Relaxed surfaces of FeSb2O4 (P42/mbc)

Miller indices refer to the conventional cell with roughly a = 8.6 Å, c = 5.9 Å. A slab's termination, or an adsorbate's site, needn't be the most stable one. Unless it was free, the lattice is the bulk crystal's, which may come from another functional.

A (110) slab (8 Fe, 32 O and 16 Sb atoms), relaxed in r2SCAN+U:
56
Lattice="5.916 0 0 0 12.2957 0 0 0 28.3144" pbc="T T F"
O 1.46 9.208 7.09
O 4.42 9.23 7.091
Sb 2.946 8.31 7.989
Sb 5.904 10.137 7.983
O 5.896 8.986 9.58
O 2.937 9.474 9.576
Sb 2.961 0.015 10.01
Sb 5.897 6.133 10.014
O 0.023 1.671 10.855
O 2.918 4.482 10.858
O 4.409 6.993 11.027
Fe 1.47 9.223 11.023
Fe 4.43 9.231 11.022
O 4.448 11.454 11.032
O 1.448 6.995 11.06
O 1.494 11.458 11.062
O 2.986 1.597 11.154
Fe 1.471 3.076 11.162
Fe 4.428 3.077 11.164
O 5.871 4.557 11.167
Sb 0.004 0.09 11.999
Sb 2.94 6.066 11.998
O 2.964 8.986 12.542
O 0.007 9.468 12.548
O 1.465 3.066 13.319
O 4.422 3.077 13.324
Sb 5.911 8.263 14.047
Sb 2.953 10.186 14.047
Sb 2.947 2.111 14.28
Sb 5.905 4.031 14.282
O 1.479 9.217 15.005
O 4.435 9.229 15.005
O 5.896 2.827 15.782
O 2.937 3.312 15.782
Sb 2.952 6.233 16.329
Sb 5.91 12.215 16.334
O 5.911 7.733 17.16
Fe 1.471 9.223 17.162
Fe 4.431 9.223 17.161
O 2.948 10.714 17.158
O 1.469 0.848 17.296
O 4.43 0.844 17.29
Fe 1.473 3.071 17.306
Fe 4.431 3.077 17.306
O 1.476 5.307 17.288
O 4.431 5.303 17.284
O 2.954 7.825 17.462
O 5.907 10.622 17.467
Sb 5.911 6.163 18.317
Sb 2.952 12.28 18.32
O 2.966 2.829 18.749
O 0.007 3.329 18.746
Sb 5.914 2.172 20.339
Sb 2.957 3.999 20.332
O 1.484 3.078 21.231
O 4.442 3.1 21.232

A (110) slab with OH added as an adsorbate (8 Fe, 1 H, 33 O and 16 Sb atoms, net moment 1 μB), relaxed in r2SCAN+U with the first 20 atoms held:
58
Lattice="5.916 0 0 0 12.2957 0 0 0 28.3144" pbc="T T F"
O 1.422 9.174 5.798
O 4.38 9.292 5.798
Sb 2.936 8.322 6.695
Sb 5.895 10.141 6.696
O 5.852 8.971 8.28
O 2.892 9.491 8.28
Sb 2.929 0.056 8.759
Sb 5.893 6.108 8.751
O 5.891 1.695 9.647
O 2.933 4.466 9.644
O 4.407 6.988 9.75
Fe 1.458 9.216 9.715
Fe 4.417 9.243 9.713
O 1.461 7 9.754
O 1.449 11.468 9.762
O 4.418 11.458 9.752
O 2.939 1.586 9.967
Fe 1.456 3.079 9.963
Fe 4.414 3.084 9.962
O 5.897 4.576 9.955
Sb 5.889 0.07 10.741
Sb 2.936 6.093 10.737
O 2.998 8.981 11.24
O 0.016 9.474 11.236
O 1.447 3.051 12.119
O 4.405 3.108 12.116
Sb 5.889 8.27 12.741
Sb 2.986 10.182 12.749
Sb 2.946 2.115 13.072
Sb 5.902 4.037 13.079
O 1.491 9.204 13.662
O 4.457 9.248 13.744
O 5.86 2.819 14.573
O 2.912 3.326 14.573
Sb 2.977 6.177 15.001
Sb 5.904 12.233 15.008
O 5.826 7.781 15.8
Fe 1.491 9.21 15.767
O 3.062 10.656 15.786
O 1.523 0.79 15.955
O 1.444 5.357 15.965
O 2.941 7.844 16.028
O 4.476 0.803 16.08
Fe 1.48 3.049 16.088
Fe 4.44 3.084 16.104
O 4.415 5.318 16.081
Fe 4.441 9.212 16.148
O 0.045 10.586 16.074
Sb 5.914 6.245 17.029
Sb 2.97 12.189 17.018
O 3 2.802 17.515
O 0.06 3.305 17.52
O 4.391 9.179 18.023
H 5.075 9.692 18.464
Sb 0.002 2.13 19.102
Sb 2.953 3.957 19.116
O 1.522 2.962 20.003
O 4.478 3.105 19.993

A (110) slab with O added as an adsorbate (8 Fe, 33 O and 16 Sb atoms, net moment 2 μB), relaxed in r2SCAN+U with the first 20 atoms held:
57
Lattice="5.916 0 0 0 12.2957 0 0 0 28.3144" pbc="T T F"
O 1.422 9.174 5.798
O 4.38 9.292 5.798
Sb 2.936 8.322 6.695
Sb 5.895 10.141 6.696
O 5.852 8.971 8.28
O 2.892 9.491 8.28
Sb 2.929 0.056 8.759
Sb 5.893 6.108 8.751
O 5.891 1.695 9.647
O 2.933 4.466 9.644
O 4.407 6.988 9.75
Fe 1.458 9.216 9.715
Fe 4.417 9.243 9.713
O 1.461 7 9.754
O 1.449 11.468 9.762
O 4.418 11.458 9.752
O 2.939 1.586 9.967
Fe 1.456 3.079 9.963
Fe 4.414 3.084 9.962
O 5.897 4.576 9.955
Sb 5.89 0.072 10.741
Sb 2.935 6.09 10.737
O 2.97 8.985 11.242
O 0.044 9.472 11.246
O 1.452 3.053 12.112
O 4.41 3.106 12.113
Sb 0.009 8.255 12.74
Sb 2.938 10.2 12.74
Sb 2.948 2.116 13.073
Sb 5.907 4.037 13.078
O 4.449 9.254 13.645
O 1.49 9.204 13.752
O 5.872 2.817 14.567
O 2.913 3.328 14.568
Sb 3.003 6.167 14.972
Sb 5.887 12.274 14.972
O 0.107 7.774 15.667
O 2.857 10.669 15.665
Fe 1.487 9.216 15.84
Fe 4.445 9.226 15.758
O 4.362 0.807 15.938
O 4.526 5.33 15.944
O 1.437 0.831 16.024
O 1.538 5.328 16.023
O 3.053 7.807 16.022
O 5.844 10.638 16.029
Fe 1.482 3.06 16.1
Fe 4.44 3.088 16.097
Sb 0.059 6.279 16.96
Sb 2.917 12.165 16.958
O 3.01 2.831 17.514
O 0.047 3.323 17.515
O 1.489 9.208 17.621
Sb 5.912 2.158 19.109
Sb 2.956 3.99 19.111
O 1.52 3.001 19.993
O 4.478 3.144 19.998

A (110) slab with O added as an adsorbate (8 Fe, 33 O and 16 Sb atoms), relaxed in r2SCAN+U with the first 20 atoms held:
57
Lattice="5.916 0 0 0 12.2957 0 0 0 28.3144" pbc="T T F"
O 1.422 9.174 5.798
O 4.38 9.292 5.798
Sb 2.936 8.322 6.695
Sb 5.895 10.141 6.696
O 5.852 8.971 8.28
O 2.892 9.491 8.28
Sb 2.929 0.056 8.759
Sb 5.893 6.108 8.751
O 5.891 1.695 9.647
O 2.933 4.466 9.644
O 4.407 6.988 9.75
Fe 1.458 9.216 9.715
Fe 4.417 9.243 9.713
O 1.461 7 9.754
O 1.449 11.468 9.762
O 4.418 11.458 9.752
O 2.939 1.586 9.967
Fe 1.456 3.079 9.963
Fe 4.414 3.084 9.962
O 5.897 4.576 9.955
Sb 5.889 0.07 10.741
Sb 2.936 6.092 10.736
O 2.974 8.984 11.238
O 0.039 9.476 11.24
O 1.458 3.058 12.116
O 4.416 3.105 12.118
Sb 0.019 8.271 12.745
Sb 2.928 10.193 12.738
Sb 2.953 2.119 13.074
Sb 5.912 4.038 13.079
O 1.49 9.212 13.743
O 4.451 9.264 13.656
O 5.891 2.822 14.575
O 2.924 3.329 14.576
Sb 2.965 6.175 14.996
Sb 0.015 12.254 14.999
O 0.085 7.777 15.734
Fe 4.439 9.228 15.762
O 2.865 10.665 15.773
O 4.402 0.786 15.959
O 4.487 5.348 15.972
O 2.997 7.848 16.024
O 5.897 10.594 16.049
O 1.455 0.821 16.066
Fe 1.483 3.064 16.108
Fe 4.443 3.087 16.096
O 1.518 5.338 16.067
Fe 1.481 9.214 16.064
Sb 0.025 6.272 17.009
Sb 2.952 12.194 17.017
O 3.002 2.814 17.514
O 0.03 3.312 17.52
O 1.519 9.096 17.93
Sb 5.902 2.135 19.105
Sb 2.949 3.967 19.119
O 1.509 2.976 19.993
O 4.465 3.109 20.003

A (110) slab with O added as an adsorbate (8 Fe, 33 O and 16 Sb atoms), relaxed in r2SCAN+U with the first 20 atoms held:
57
Lattice="5.916 0 0 0 12.2957 0 0 0 28.3144" pbc="T T F"
O 1.422 9.174 5.798
O 4.38 9.292 5.798
Sb 2.936 8.322 6.695
Sb 5.895 10.141 6.696
O 5.852 8.971 8.28
O 2.892 9.491 8.28
Sb 2.929 0.056 8.759
Sb 5.893 6.108 8.751
O 5.891 1.695 9.647
O 2.933 4.466 9.644
O 4.407 6.988 9.75
Fe 1.458 9.216 9.715
Fe 4.417 9.243 9.713
O 1.461 7 9.754
O 1.449 11.468 9.762
O 4.418 11.458 9.752
O 2.939 1.586 9.967
Fe 1.456 3.079 9.963
Fe 4.414 3.084 9.962
O 5.897 4.576 9.955
Sb 5.89 0.07 10.741
Sb 2.935 6.092 10.736
O 2.969 8.984 11.239
O 0.045 9.477 11.243
O 1.451 3.054 12.117
O 4.408 3.109 12.117
Sb 0.019 8.272 12.749
Sb 2.924 10.192 12.741
Sb 2.948 2.116 13.073
Sb 5.906 4.039 13.079
O 4.449 9.267 13.643
O 1.49 9.21 13.761
O 5.868 2.819 14.572
O 2.913 3.325 14.575
Sb 2.984 6.153 14.954
Sb 5.909 12.274 14.96
O 0.1 7.782 15.71
Fe 4.442 9.225 15.751
O 2.856 10.645 15.764
O 3.008 7.837 15.94
O 1.454 0.821 16.027
O 4.386 0.776 15.957
O 1.525 5.335 16.028
O 4.504 5.349 15.963
Fe 1.481 9.206 16.035
O 5.889 10.6 15.962
Fe 1.483 3.055 16.102
Fe 4.443 3.089 16.1
Sb 0.052 6.275 16.985
Sb 2.927 12.181 16.999
O 3.016 2.818 17.516
O 0.049 3.318 17.518
O 1.45 9.154 17.698
Sb 0.001 2.149 19.109
Sb 2.963 3.979 19.114
O 1.524 2.993 19.995
O 4.481 3.129 20.001

A (110) slab with O added as an adsorbate (8 Fe, 33 O and 16 Sb atoms, net moment 2 μB), relaxed in r2SCAN+U with the first 20 atoms held:
57
Lattice="5.916 0 0 0 12.2957 0 0 0 28.3144" pbc="T T F"
O 1.422 9.174 5.798
O 4.38 9.292 5.798
Sb 2.936 8.322 6.695
Sb 5.895 10.141 6.696
O 5.852 8.971 8.28
O 2.892 9.491 8.28
Sb 2.929 0.056 8.759
Sb 5.893 6.108 8.751
O 5.891 1.695 9.647
O 2.933 4.466 9.644
O 4.407 6.988 9.75
Fe 1.458 9.216 9.715
Fe 4.417 9.243 9.713
O 1.461 7 9.754
O 1.449 11.468 9.762
O 4.418 11.458 9.752
O 2.939 1.586 9.967
Fe 1.456 3.079 9.963
Fe 4.414 3.084 9.962
O 5.897 4.576 9.955
Sb 5.889 0.057 10.744
Sb 2.936 6.099 10.736
O 2.987 8.981 11.225
O 0.055 9.53 11.227
O 1.405 3.076 12.119
O 4.37 3.121 12.184
Sb 2.913 10.251 12.666
Sb 0.009 8.331 12.773
Sb 2.873 2.088 13.036
Sb 5.875 4.112 13.072
O 4.473 9.441 13.616
O 1.502 9.303 13.715
O 0.021 2.925 14.627
O 2.79 3.233 14.601
Sb 2.896 6.113 14.844
Sb 0.012 12.2 15.05
O 0.045 7.717 15.325
O 4.447 5.276 15.625
Fe 4.456 9.213 15.699
O 3.042 7.821 15.798
O 4.393 0.757 15.999
Fe 4.399 3.186 16.017
Fe 1.46 9.053 16.038
O 2.838 10.57 16.042
O 1.458 0.857 16.072
Fe 1.432 3.229 16.09
O 1.524 5.304 16.126
O 0.008 10.559 16.099
Sb 0.048 6.557 16.975
Sb 2.929 12.213 17.074
O 2.898 2.983 17.391
O 0.041 3.165 17.421
O 1.026 8.169 17.631
Sb 0 2.059 19.053
Sb 2.928 4.028 19.092
O 1.487 2.991 19.909
O 4.427 3.036 19.851

A (110) slab with O added as an adsorbate (8 Fe, 33 O and 16 Sb atoms), relaxed in r2SCAN+U with the first 20 atoms held:
57
Lattice="5.916 0 0 0 12.2957 0 0 0 28.3144" pbc="T T F"
O 1.422 9.174 5.798
O 4.38 9.292 5.798
Sb 2.936 8.322 6.695
Sb 5.895 10.141 6.696
O 5.852 8.971 8.28
O 2.892 9.491 8.28
Sb 2.929 0.056 8.759
Sb 5.893 6.108 8.751
O 5.891 1.695 9.647
O 2.933 4.466 9.644
O 4.407 6.988 9.75
Fe 1.458 9.216 9.715
Fe 4.417 9.243 9.713
O 1.461 7 9.754
O 1.449 11.468 9.762
O 4.418 11.458 9.752
O 2.939 1.586 9.967
Fe 1.456 3.079 9.963
Fe 4.414 3.084 9.962
O 5.897 4.576 9.955
Sb 5.89 0.059 10.744
Sb 2.936 6.098 10.738
O 2.99 8.976 11.229
O 0.057 9.519 11.224
O 1.414 3.076 12.15
O 4.359 3.127 12.128
Sb 2.928 10.247 12.671
Sb 0.024 8.338 12.778
Sb 2.907 2.071 13.02
Sb 5.851 4.089 13.066
O 4.489 9.44 13.622
O 1.507 9.315 13.723
O 5.782 2.874 14.577
O 2.878 3.164 14.626
Sb 2.878 6.104 14.951
Sb 0.004 12.206 15.045
O 0.06 7.741 15.409
Fe 4.466 9.229 15.712
O 4.378 5.173 15.792
O 3.062 7.845 15.814
O 4.378 0.796 15.976
Fe 4.394 3.25 16.028
O 2.858 10.592 16.038
O 1.442 0.817 16.087
Fe 1.417 3.098 16.079
Fe 1.482 9.098 16.059
O 0.003 10.577 16.113
O 1.544 5.43 16.262
Sb 0.148 6.654 17.099
Sb 2.938 12.232 17.08
O 3.031 2.945 17.408
O 5.819 3.148 17.375
O 1.125 8.267 17.702
Sb 2.936 4.054 19.049
Sb 5.836 2.089 19.051
O 1.458 3.015 19.804
O 4.418 3.111 19.912

A (110) slab with O added as an adsorbate (8 Fe, 33 O and 16 Sb atoms), relaxed in r2SCAN+U with the first 20 atoms held:
57
Lattice="5.916 0 0 0 12.2957 0 0 0 28.3144" pbc="T T F"
O 1.422 9.174 5.798
O 4.38 9.292 5.798
Sb 2.936 8.322 6.695
Sb 5.895 10.141 6.696
O 5.852 8.971 8.28
O 2.892 9.491 8.28
Sb 2.929 0.056 8.759
Sb 5.893 6.108 8.751
O 5.891 1.695 9.647
O 2.933 4.466 9.644
O 4.407 6.988 9.75
Fe 1.458 9.216 9.715
Fe 4.417 9.243 9.713
O 1.461 7 9.754
O 1.449 11.468 9.762
O 4.418 11.458 9.752
O 2.939 1.586 9.967
Fe 1.456 3.079 9.963
Fe 4.414 3.084 9.962
O 5.897 4.576 9.955
Sb 5.89 0.059 10.743
Sb 2.936 6.098 10.737
O 2.986 8.979 11.228
O 0.052 9.515 11.224
O 4.355 3.136 12.131
O 1.41 3.045 12.151
Sb 2.931 10.242 12.676
Sb 0.028 8.327 12.772
Sb 2.918 2.052 13.012
Sb 5.858 4.073 13.073
O 4.485 9.415 13.622
O 1.504 9.312 13.718
O 5.768 2.848 14.579
O 2.869 3.131 14.627
Sb 2.84 6.079 14.94
Sb 0.002 12.167 15.056
O 0.063 7.718 15.409
O 4.372 5.163 15.749
Fe 4.458 9.194 15.711
O 3.049 7.816 15.8
O 4.374 0.749 15.978
Fe 4.386 3.247 16.019
O 1.439 0.779 16.101
Fe 1.412 3.038 16.08
Fe 1.474 9.066 16.076
O 5.913 10.539 16.125
O 2.851 10.553 16.061
O 1.534 5.391 16.268
Sb 0.127 6.618 17.095
Sb 2.94 12.199 17.094
O 3.032 2.936 17.405
O 5.81 3.129 17.367
O 1.116 8.212 17.709
Sb 2.887 4.082 19.021
Sb 5.784 2.122 19.072
O 1.451 2.997 19.796
O 4.412 3.228 19.904

A (110) slab with O2H added as an adsorbate (8 Fe, 1 H, 34 O and 16 Sb atoms, net moment 1 μB), relaxed in r2SCAN+U with the first 20 atoms held:
59
Lattice="5.916 0 0 0 12.2957 0 0 0 28.3144" pbc="T T F"
O 1.422 9.174 5.798
O 4.38 9.292 5.798
Sb 2.936 8.322 6.695
Sb 5.895 10.141 6.696
O 5.852 8.971 8.28
O 2.892 9.491 8.28
Sb 2.929 0.056 8.759
Sb 5.893 6.108 8.751
O 5.891 1.695 9.647
O 2.933 4.466 9.644
O 4.407 6.988 9.75
Fe 1.458 9.216 9.715
Fe 4.417 9.243 9.713
O 1.461 7 9.754
O 1.449 11.468 9.762
O 4.418 11.458 9.752
O 2.939 1.586 9.967
Fe 1.456 3.079 9.963
Fe 4.414 3.084 9.962
O 5.897 4.576 9.955
Sb 5.889 0.07 10.741
Sb 2.936 6.092 10.737
O 2.983 8.991 11.241
O 0.031 9.48 11.236
O 1.464 3.066 12.113
O 4.42 3.1 12.117
Sb 2.943 10.216 12.728
Sb 0.006 8.291 12.756
Sb 2.953 2.118 13.071
Sb 5.914 4.036 13.081
O 1.488 9.249 13.716
O 4.458 9.306 13.686
O 5.898 2.805 14.565
O 2.928 3.323 14.574
Sb 2.982 6.173 15.021
Sb 0.047 12.261 15.053
O 5.905 7.731 15.75
Fe 4.408 9.215 15.806
Fe 1.501 9.186 15.926
O 2.948 10.733 15.853
O 4.453 0.852 15.975
O 1.494 5.316 16.021
O 4.46 5.29 16.025
O 1.478 0.846 16.111
Fe 1.498 3.069 16.107
Fe 4.464 3.093 16.096
O 2.991 7.797 16.107
O 5.876 10.646 16.207
Sb 0.015 6.235 17.002
Sb 3.019 12.268 17.053
O 3.032 2.806 17.524
O 0.065 3.318 17.532
H 0.229 10.606 17.684
O 1.377 9.264 18.216
O 0.6 10.268 18.596
Sb 0.021 2.135 19.108
Sb 2.982 3.958 19.127
O 1.543 2.966 20.006
O 4.497 3.098 20.013

A (110) slab with O2H added as an adsorbate (8 Fe, 1 H, 34 O and 16 Sb atoms, net moment 1 μB), relaxed in r2SCAN+U with the first 20 atoms held:
59
Lattice="5.916 0 0 0 12.2957 0 0 0 28.3144" pbc="T T F"
O 1.422 9.174 5.798
O 4.38 9.292 5.798
Sb 2.936 8.322 6.695
Sb 5.895 10.141 6.696
O 5.852 8.971 8.28
O 2.892 9.491 8.28
Sb 2.929 0.056 8.759
Sb 5.893 6.108 8.751
O 5.891 1.695 9.647
O 2.933 4.466 9.644
O 4.407 6.988 9.75
Fe 1.458 9.216 9.715
Fe 4.417 9.243 9.713
O 1.461 7 9.754
O 1.449 11.468 9.762
O 4.418 11.458 9.752
O 2.939 1.586 9.967
Fe 1.456 3.079 9.963
Fe 4.414 3.084 9.962
O 5.897 4.576 9.955
Sb 5.889 0.071 10.741
Sb 2.936 6.092 10.736
O 2.97 8.986 11.239
O 0.034 9.472 11.241
O 1.465 3.055 12.114
O 4.422 3.098 12.12
Sb 0.015 8.27 12.746
Sb 2.932 10.192 12.743
Sb 2.958 2.11 13.074
Sb 0.004 4.028 13.085
O 1.482 9.218 13.744
O 4.443 9.248 13.662
O 5.9 2.802 14.574
O 2.923 3.321 14.576
Sb 2.967 6.156 14.982
Sb 0.048 12.279 15.002
O 0.073 7.777 15.8
Fe 4.413 9.21 15.776
O 2.858 10.665 15.804
O 4.403 0.799 15.885
O 1.499 5.32 16.02
O 4.475 5.334 15.985
O 2.968 7.825 16.014
Fe 1.484 9.207 16.03
O 5.858 10.598 16.041
Fe 1.5 3.046 16.118
Fe 4.456 3.072 16.097
O 1.448 0.81 16.163
Sb 0.03 6.223 17.018
Sb 2.992 12.191 17.056
O 3.035 2.84 17.524
O 0.058 3.339 17.521
O 1.506 9.269 17.948
H 0.402 10.804 17.871
O 1.198 10.605 18.405
Sb 0.016 2.171 19.118
Sb 2.981 4.003 19.119
O 1.539 3.018 19.998
O 4.499 3.156 20.009

A (110) slab with O2H added as an adsorbate (8 Fe, 1 H, 34 O and 16 Sb atoms, net moment 1 μB), relaxed in r2SCAN+U with the first 20 atoms held:
59
Lattice="5.916 0 0 0 12.2957 0 0 0 28.3144" pbc="T T F"
O 1.422 9.174 5.798
O 4.38 9.292 5.798
Sb 2.936 8.322 6.695
Sb 5.895 10.141 6.696
O 5.852 8.971 8.28
O 2.892 9.491 8.28
Sb 2.929 0.056 8.759
Sb 5.893 6.108 8.751
O 5.891 1.695 9.647
O 2.933 4.466 9.644
O 4.407 6.988 9.75
Fe 1.458 9.216 9.715
Fe 4.417 9.243 9.713
O 1.461 7 9.754
O 1.449 11.468 9.762
O 4.418 11.458 9.752
O 2.939 1.586 9.967
Fe 1.456 3.079 9.963
Fe 4.414 3.084 9.962
O 5.897 4.576 9.955
Sb 5.89 0.071 10.741
Sb 2.935 6.091 10.736
O 2.976 8.989 11.245
O 0.039 9.476 11.242
O 1.451 3.059 12.109
O 4.408 3.113 12.108
Sb 2.94 10.206 12.741
Sb 0.01 8.281 12.759
Sb 2.947 2.118 13.061
Sb 5.905 4.055 13.059
O 1.488 9.232 13.75
O 4.455 9.286 13.669
O 5.87 2.844 14.556
O 2.913 3.324 14.562
Sb 2.987 6.163 14.965
Sb 5.902 12.251 14.992
O 0.052 7.762 15.743
Fe 4.447 9.23 15.802
O 2.915 10.711 15.773
Fe 1.508 9.225 15.919
O 4.409 0.84 15.969
O 1.461 0.855 16.002
O 1.513 5.326 16.014
O 4.483 5.315 15.977
O 3.024 7.811 15.989
Fe 1.476 3.073 16.076
Fe 4.443 3.103 16.078
O 5.88 10.638 16.077
Sb 0.033 6.25 16.982
Sb 2.943 12.254 16.979
O 3.008 2.797 17.501
O 0.047 3.311 17.512
O 1.467 9.144 17.887
O 2.692 9.054 18.516
H 2.788 9.931 18.931
Sb 5.912 2.129 19.082
Sb 2.955 3.949 19.101
O 1.52 2.954 19.987
O 4.473 3.093 19.991

A (110) slab with O2H added as an adsorbate (8 Fe, 1 H, 34 O and 16 Sb atoms, net moment 1 μB), relaxed in r2SCAN+U with the first 20 atoms held:
59
Lattice="5.916 0 0 0 12.2957 0 0 0 28.3144" pbc="T T F"
O 1.422 9.174 5.798
O 4.38 9.292 5.798
Sb 2.936 8.322 6.695
Sb 5.895 10.141 6.696
O 5.852 8.971 8.28
O 2.892 9.491 8.28
Sb 2.929 0.056 8.759
Sb 5.893 6.108 8.751
O 5.891 1.695 9.647
O 2.933 4.466 9.644
O 4.407 6.988 9.75
Fe 1.458 9.216 9.715
Fe 4.417 9.243 9.713
O 1.461 7 9.754
O 1.449 11.468 9.762
O 4.418 11.458 9.752
O 2.939 1.586 9.967
Fe 1.456 3.079 9.963
Fe 4.414 3.084 9.962
O 5.897 4.576 9.955
Sb 5.889 0.071 10.741
Sb 2.936 6.092 10.737
O 2.974 8.98 11.24
O 0.037 9.47 11.244
O 1.442 3.04 12.112
O 4.4 3.116 12.115
Sb 0.023 8.266 12.745
Sb 2.94 10.174 12.756
Sb 2.945 2.111 13.066
Sb 5.905 4.041 13.071
O 4.449 9.226 13.675
O 1.496 9.191 13.752
O 5.855 2.827 14.567
O 2.889 3.322 14.566
Sb 2.949 6.189 14.99
Sb 0.005 12.274 14.979
Fe 4.449 9.229 15.804
O 2.886 10.685 15.758
O 4.491 5.359 15.939
O 0.112 7.824 15.947
O 4.404 0.803 15.958
O 2.998 7.844 16.023
O 5.9 10.604 15.995
O 1.454 0.835 16.053
Fe 1.482 3.053 16.091
Fe 4.438 3.103 16.079
O 1.513 5.342 16.069
Fe 1.512 9.243 16.081
Sb 2.947 12.205 17.013
Sb 0.016 6.206 17.069
O 3.03 2.849 17.514
O 0.057 3.34 17.508
O 1.842 9.572 17.945
O 1.044 8.657 18.738
Sb 5.899 2.193 19.111
Sb 2.947 4.019 19.093
H 1.668 8.454 19.447
O 1.522 3.022 19.989
O 4.485 3.219 19.994

A (110) slab with O2H added as an adsorbate (8 Fe, 1 H, 34 O and 16 Sb atoms, net moment 1 μB), relaxed in r2SCAN+U with the first 20 atoms held:
59
Lattice="5.916 0 0 0 12.2957 0 0 0 28.3144" pbc="T T F"
O 1.422 9.174 5.798
O 4.38 9.292 5.798
Sb 2.936 8.322 6.695
Sb 5.895 10.141 6.696
O 5.852 8.971 8.28
O 2.892 9.491 8.28
Sb 2.929 0.056 8.759
Sb 5.893 6.108 8.751
O 5.891 1.695 9.647
O 2.933 4.466 9.644
O 4.407 6.988 9.75
Fe 1.458 9.216 9.715
Fe 4.417 9.243 9.713
O 1.461 7 9.754
O 1.449 11.468 9.762
O 4.418 11.458 9.752
O 2.939 1.586 9.967
Fe 1.456 3.079 9.963
Fe 4.414 3.084 9.962
O 5.897 4.576 9.955
Sb 5.89 0.07 10.74
Sb 2.936 6.093 10.736
O 0.034 9.474 11.237
O 2.978 8.977 11.252
O 1.447 3.046 12.112
O 4.406 3.105 12.112
Sb 0.02 8.27 12.737
Sb 2.961 10.184 12.766
Sb 2.946 2.111 13.066
Sb 5.904 4.04 13.065
O 1.48 9.217 13.746
O 4.469 9.231 13.686
O 5.864 2.83 14.565
O 2.907 3.329 14.561
Sb 2.963 6.163 14.936
Sb 5.91 12.26 14.985
O 2.894 10.721 15.589
O 0.095 7.844 15.936
O 2.953 7.851 15.901
Fe 4.42 9.245 15.865
O 1.454 0.844 16.019
O 4.411 0.808 15.97
O 1.499 5.345 16.002
O 4.482 5.374 15.963
Fe 1.518 9.254 15.982
Fe 1.482 3.066 16.084
Fe 4.437 3.1 16.081
O 0.009 10.608 16.055
Sb 2.929 12.155 16.945
Sb 0.036 6.217 17.036
O 3.013 2.871 17.507
O 0.049 3.358 17.504
O 1.922 9.551 17.885
O 3.336 9.264 18.115
H 3.457 9.664 18.986
Sb 5.915 2.202 19.1
Sb 2.96 4.033 19.094
O 1.52 3.054 19.985
O 4.48 3.189 19.99

A (110) slab (8 Fe, 32 O and 16 Sb atoms), relaxed in r2SCAN+U with the first 20 atoms held:
56
Lattice="5.916 0 0 0 12.2957 0 0 0 28.3144" pbc="T T F"
O 1.422 9.174 5.798
O 4.38 9.292 5.798
Sb 2.936 8.322 6.695
Sb 5.895 10.141 6.696
O 5.852 8.971 8.28
O 2.892 9.491 8.28
Sb 2.929 0.056 8.759
Sb 5.893 6.108 8.751
O 5.891 1.695 9.647
O 2.933 4.466 9.644
O 4.407 6.988 9.75
Fe 1.458 9.216 9.715
Fe 4.417 9.243 9.713
O 1.461 7 9.754
O 1.449 11.468 9.762
O 4.418 11.458 9.752
O 2.939 1.586 9.967
Fe 1.456 3.079 9.963
Fe 4.414 3.084 9.962
O 5.897 4.576 9.955
Sb 5.889 0.072 10.742
Sb 2.936 6.091 10.738
O 2.987 8.984 11.236
O 0.027 9.47 11.237
O 1.453 3.058 12.117
O 4.41 3.105 12.117
Sb 5.913 8.262 12.735
Sb 2.956 10.188 12.739
Sb 2.947 2.116 13.074
Sb 5.905 4.042 13.078
O 1.493 9.199 13.695
O 4.45 9.247 13.696
O 5.875 2.834 14.576
O 2.917 3.319 14.577
Sb 2.969 6.212 15.075
Sb 0.011 12.229 15.071
O 2.959 10.715 15.849
O 0.01 7.728 15.857
Fe 1.488 9.218 15.85
Fe 4.446 9.224 15.85
O 4.45 0.834 16.046
O 1.482 0.845 16.061
Fe 1.485 3.059 16.099
Fe 4.444 3.087 16.098
O 1.497 5.314 16.06
O 4.445 5.304 16.059
O 2.972 7.836 16.169
O 0.009 10.608 16.168
Sb 0.014 6.196 17.06
Sb 2.971 12.247 17.053
O 3.01 2.81 17.531
O 0.051 3.329 17.532
Sb 0 2.157 19.114
Sb 2.958 3.976 19.118
O 1.521 2.996 20.012
O 4.479 3.135 20.013
